Relaxed structures: C2/m Ga2O3(100) on Fm-3m GeTe(100)

2 cells of Ga2O3(100) on 2 of GeTe(100), with [010] along [001]; the film is strained by +2.4% and −2.2% in the plane and +0.0% along its normal. The learned potential PET-MAD placed the film on the substrate, for up to three pairs of terminations. DFT then relaxed up to 6 Å on each side of the interface, with the rest of the substrate held and the rest of the film rigid, and the same atoms of each slab alone.

The strained slab of C2/m Ga2O3(100) alone (32 Ga and 48 O atoms), relaxed in r2SCAN+rVV10:
80
Lattice="4.2036 4.2036 0 -4.2036 4.2036 0 0 0 35.84" pbc="T T F"
O -0.222 1.975 7.023
O -2.032 3.784 7.002
O 1.879 4.076 7.023
O 0.07 5.886 7.002
Ga -0.078 3.932 7.277
Ga 2.023 6.034 7.277
Ga -3.225 4.977 7.84
Ga -1.124 7.079 7.84
O -2.166 6.02 8.929
O -0.064 8.122 8.929
O -0.098 3.953 9.166
O 2.004 6.055 9.166
Ga -1.121 2.875 10.213
Ga 0.981 4.977 10.213
Ga -2.24 6.094 10.877
Ga -0.138 8.196 10.877
O 0.044 1.709 11.011
O 2.145 3.811 11.01
O -2.293 4.044 11.077
O -0.191 6.146 11.077
O -2.102 5.965 12.891
O 0 8.067 12.891
O -0.212 4.048 12.979
O 1.89 6.149 12.979
Ga -2.144 3.876 13.062
Ga -0.042 5.978 13.062
Ga 0.952 2.901 13.841
Ga 3.054 5.002 13.841
O -0.065 1.817 14.912
O 2.037 3.918 14.912
O -2.238 3.981 14.989
O -0.136 6.082 14.989
Ga -1.155 5 16.059
Ga 0.946 7.102 16.059
Ga -0.161 1.921 16.838
Ga 1.941 4.023 16.838
O 0.01 3.852 16.92
O 2.112 5.954 16.92
O 1.901 1.936 17.01
O 4.002 4.038 17.01
O -0.004 1.766 18.831
O 2.097 3.868 18.831
O -2.318 4.052 18.92
O -0.216 6.154 18.92
Ga -2.148 5.982 19.003
Ga -0.046 8.084 19.003
Ga -1.154 2.905 19.782
Ga 0.948 5.007 19.782
O -0.069 3.923 20.852
O 2.033 6.024 20.852
O -2.242 6.087 20.929
O -0.14 8.188 20.929
Ga -3.261 5.004 22
Ga -1.16 7.106 22
Ga -0.165 4.027 22.778
Ga 1.937 6.129 22.778
O -2.096 3.856 22.86
O 0.005 5.958 22.86
O -0.206 1.941 22.95
O 1.896 4.042 22.95
O 1.854 1.992 24.831
O -0.014 3.864 24.763
O 3.956 4.094 24.831
O 2.088 5.966 24.763
Ga -0.066 1.811 24.974
Ga 2.036 3.912 24.974
Ga -1.184 5.03 25.632
Ga 0.918 7.132 25.632
O -2.206 3.95 26.679
O -0.104 6.052 26.679
O -0.142 1.886 26.921
O 1.96 3.988 26.921
Ga 0.916 2.929 28.013
Ga 3.018 5.031 28.013
Ga -2.231 3.973 28.57
Ga -0.129 6.075 28.57
O -2.086 5.931 28.833
O 0.016 8.033 28.833
O -0.277 4.122 28.854
O 1.824 6.224 28.854
